Relaxed surfaces of Ti2IrGa3 (P63/mmc)

Miller indices refer to the conventional cell with roughly a = 5.0 Å, c = 8.0 Å. A slab's termination, or an adsorbate's site, needn't be the most stable one. Unless it was free, the lattice is the bulk crystal's, which may come from another functional.

A (10-10) slab (18 Ga, 6 Ir and 12 Ti atoms, net moment 13 μB), relaxed in r2SCAN:
36
Lattice="5.0909 0 0 0 8.1325 0 0 0 26.5374" pbc="T T F"
Ga 2.545 6.099 7.197
Ti 0 4.61 7.731
Ti 0 7.588 7.731
Ga 1.201 2.033 7.975
Ga 3.89 2.033 7.975
Ir 2.545 0.034 8.775
Ir 2.545 4.032 8.775
Ga 1.279 6.099 9.651
Ga 3.812 6.099 9.651
Ga 2.545 2.033 10.319
Ti 0 0.508 10.383
Ti 0 3.558 10.383
Ti 2.545 4.574 11.766
Ga 0 6.099 11.771
Ti 2.545 7.625 11.766
Ga 1.318 2.033 12.509
Ga 3.773 2.033 12.509
Ir 0 0 13.269
Ir 0 4.066 13.269
Ga 1.318 6.099 14.028
Ga 3.773 6.099 14.028
Ti 2.545 0.508 14.771
Ga 0 2.033 14.766
Ti 2.545 3.559 14.771
Ti 0 4.575 16.155
Ga 2.545 6.099 16.218
Ti 0 7.624 16.155
Ga 1.279 2.033 16.886
Ga 3.812 2.033 16.886
Ir 2.545 4.1 17.762
Ir 2.545 8.098 17.762
Ga 1.201 6.099 18.562
Ga 3.89 6.099 18.562
Ti 0 0.544 18.807
Ti 0 3.522 18.807
Ga 2.545 2.033 19.34

A (11-20) slab (30 Ga, 10 Ir and 20 Ti atoms, net moment 22.8 μB), relaxed in r2SCAN:
60
Lattice="8.1325 0 0 0 8.8178 0 0 0 27.497" pbc="T T F"
Ga 2.033 3.4 7.459
Ga 6.099 5.418 7.459
Ga 6.099 2.886 8.489
Ga 2.033 5.931 8.489
Ir 0 4.409 8.676
Ir 4.066 4.409 8.676
Ti 0.523 1.681 8.931
Ti 3.543 1.681 8.931
Ti 4.589 7.136 8.931
Ti 7.61 7.136 8.931
Ga 6.099 0.607 9.472
Ga 2.033 8.211 9.472
Ga 2.033 3.779 10.048
Ga 6.099 5.038 10.048
Ir 0 0 11.091
Ir 4.066 0 11.091
Ti 4.554 2.941 11.229
Ti 7.645 2.941 11.229
Ti 0.487 5.877 11.229
Ti 3.579 5.877 11.229
Ga 2.033 1.505 11.279
Ga 6.099 7.312 11.279
Ga 6.099 0.785 12.424
Ga 2.033 8.033 12.424
Ga 2.033 3.649 12.474
Ga 6.099 5.168 12.474
Ti 0.52 1.434 13.748
Ti 3.546 1.434 13.748
Ga 6.099 2.878 13.748
Ir 0 4.409 13.748
Ir 4.066 4.409 13.748
Ga 2.033 5.94 13.748
Ti 4.586 7.384 13.748
Ti 7.613 7.384 13.748
Ga 2.033 3.649 15.023
Ga 6.099 5.168 15.023
Ga 6.099 0.785 15.073
Ga 2.033 8.033 15.073
Ga 2.033 1.505 16.218
Ga 6.099 7.312 16.218
Ti 4.554 2.941 16.268
Ti 7.645 2.941 16.268
Ti 0.487 5.877 16.268
Ti 3.579 5.877 16.268
Ir 0 0 16.406
Ir 4.066 0 16.406
Ga 2.033 3.779 17.449
Ga 6.099 5.038 17.449
Ga 6.099 0.607 18.025
Ga 2.033 8.211 18.025
Ti 0.523 1.681 18.566
Ti 3.543 1.681 18.566
Ti 4.589 7.136 18.566
Ti 7.61 7.136 18.566
Ir 0 4.409 18.821
Ir 4.066 4.409 18.821
Ga 6.099 2.886 19.008
Ga 2.033 5.931 19.008
Ga 2.033 3.4 20.038
Ga 6.099 5.418 20.038

A (21-30) slab (42 Ga, 14 Ir and 28 Ti atoms, net moment 27.4 μB), relaxed in r2SCAN with the first 36 atoms held:
84
Lattice="8.1325 0 0 0 13.4694 0 0 0 27.5517" pbc="T T F"
Ga 6.099 1.951 11.584
Ti 4.583 8.659 11.554
Ti 7.616 8.659 11.554
Ga 2.033 7.255 11.824
Ga 2.033 0.468 11.87
Ir 0 5.773 12.109
Ir 4.066 5.773 12.109
Ga 6.099 11.077 12.349
Ga 6.099 4.29 12.395
Ga 2.033 9.595 12.635
Ti 0.517 2.886 12.665
Ti 3.55 2.886 12.665
Ti 4.583 0 13.22
Ti 7.616 0 13.22
Ga 6.099 6.761 13.251
Ga 2.033 5.278 13.536
Ga 2.033 12.066 13.491
Ir 0 10.583 13.776
Ir 4.066 10.583 13.776
Ga 6.099 2.418 14.016
Ga 6.099 9.1 14.061
Ga 2.033 0.936 14.301
Ti 0.517 7.697 14.331
Ti 3.55 7.697 14.331
Ti 4.583 4.81 14.887
Ti 7.616 4.81 14.887
Ga 6.099 11.571 14.917
Ga 2.033 3.407 15.157
Ga 2.033 10.089 15.203
Ir 0 1.924 15.442
Ir 4.066 1.924 15.442
Ga 6.099 0.442 15.728
Ga 6.099 7.229 15.682
Ga 2.033 5.746 15.967
Ti 0.517 12.507 15.998
Ti 3.55 12.507 15.998
Ga 6.099 10.582 7.446
Ga 2.033 8.4 7.812
Ga 2.033 11.127 8.239
Ti 4.591 12.522 8.551
Ti 7.607 12.522 8.551
Ga 6.099 1.475 8.818
Ir 4.069 9.68 8.805
Ir 8.13 9.68 8.805
Ga 6.099 8.145 8.868
Ga 2.033 13.384 9.224
Ti 0.493 7.024 9.54
Ti 3.573 7.024 9.54
Ga 6.099 10.566 9.99
Ga 2.033 2.494 10.13
Ti 4.603 3.645 10.134
Ti 7.596 3.645 10.134
Ga 2.033 9.289 10.229
Ir 0.037 0.972 10.401
Ir 4.029 0.972 10.401
Ga 6.099 6.081 10.352
Ga 2.033 4.914 10.53
Ga 6.099 12.992 10.796
Ti 0.493 11.511 11.047
Ti 3.574 11.511 11.047
Ti 4.559 9.655 16.505
Ti 7.64 9.655 16.505
Ga 2.033 8.174 16.755
Ga 6.099 2.783 17.021
Ga 2.033 1.616 17.199
Ir 4.104 6.725 17.15
Ir 8.095 6.725 17.15
Ga 6.099 11.878 17.322
Ti 0.536 4.052 17.417
Ti 3.53 4.052 17.417
Ga 6.099 5.203 17.421
Ga 2.033 10.6 17.561
Ti 4.559 0.673 18.011
Ti 7.639 0.673 18.011
Ga 6.099 7.782 18.328
Ga 2.033 6.222 18.734
Ir 0.003 11.486 18.747
Ir 4.063 11.486 18.747
Ga 2.033 13.021 18.684
Ti 0.525 8.644 19.001
Ti 3.541 8.644 19.001
Ga 6.099 10.039 19.312
Ga 6.099 12.766 19.74
Ga 2.033 10.584 20.106

A (20-21) slab (30 Ga, 10 Ir and 20 Ti atoms, net moment 16.9 μB), relaxed in r2SCAN with the first 20 atoms held:
60
Lattice="5.0909 0 0 2.5455 16.852 0 0 0 24.8486" pbc="T T F"
Ti 5.091 6.582 10.626
Ir 2.545 2.771 11.116
Ti 2.545 15.813 11.605
Ga 2.545 0.414 12.041
Ga 3.853 8.856 11.983
Ga 6.329 8.856 11.983
Ti 5.091 11.504 11.96
Ir 2.545 6.696 12.179
Ga 2.545 12.978 12.318
Ti 5.091 1.888 12.399
Ga 1.238 4.536 12.376
Ga 3.853 4.536 12.376
Ti 5.091 14.431 12.753
Ir 2.545 10.62 13.243
Ti 5.091 6.81 13.733
Ti 2.545 2.501 14.088
Ga 3.853 16.705 14.11
Ga 6.329 16.705 14.11
Ga 2.545 8.263 14.169
Ir 2.545 14.545 14.307
Ga 5.091 1.501 7.581
Ga 3.782 9.846 7.694
Ga 6.4 9.846 7.694
Ga 5.091 14.158 7.732
Ti 5.091 16.85 7.719
Ga 1.272 5.52 7.943
Ga 3.819 5.52 7.943
Ti 2.545 12.46 8.006
Ti 2.545 3.012 8.372
Ir 5.091 7.653 8.37
Ti 2.545 15.543 8.557
Ir 5.091 11.797 8.877
Ti 2.545 7.888 9.409
Ti 5.091 3.627 9.761
Ga 1.194 1.02 9.865
Ga 3.897 1.02 9.865
Ga 5.091 9.567 9.955
Ir 5.091 15.708 10.072
Ga 2.545 5.142 10.152
Ga 3.809 13.549 10.207
Ga 6.373 13.549 10.207
Ti 2.545 10.898 10.326
Ga 5.091 3.792 14.387
Ti 5.091 9.721 14.452
Ga 3.892 12.372 14.519
Ga 6.29 12.372 14.519
Ti 2.545 5.527 15.008
Ir 5.091 1.572 15.475
Ti 5.091 14.737 15.778
Ir 5.091 5.651 16.002
Ti 2.545 10.433 16.146
Ti 2.545 0.913 16.357
Ga 1.295 7.717 16.48
Ga 3.796 7.717 16.48
Ti 2.545 13.484 16.62
Ga 2.545 16.122 16.623
Ga 1.311 3.501 16.667
Ga 3.78 3.501 16.667
Ir 5.091 9.855 16.778
Ga 5.091 12.317 17.012
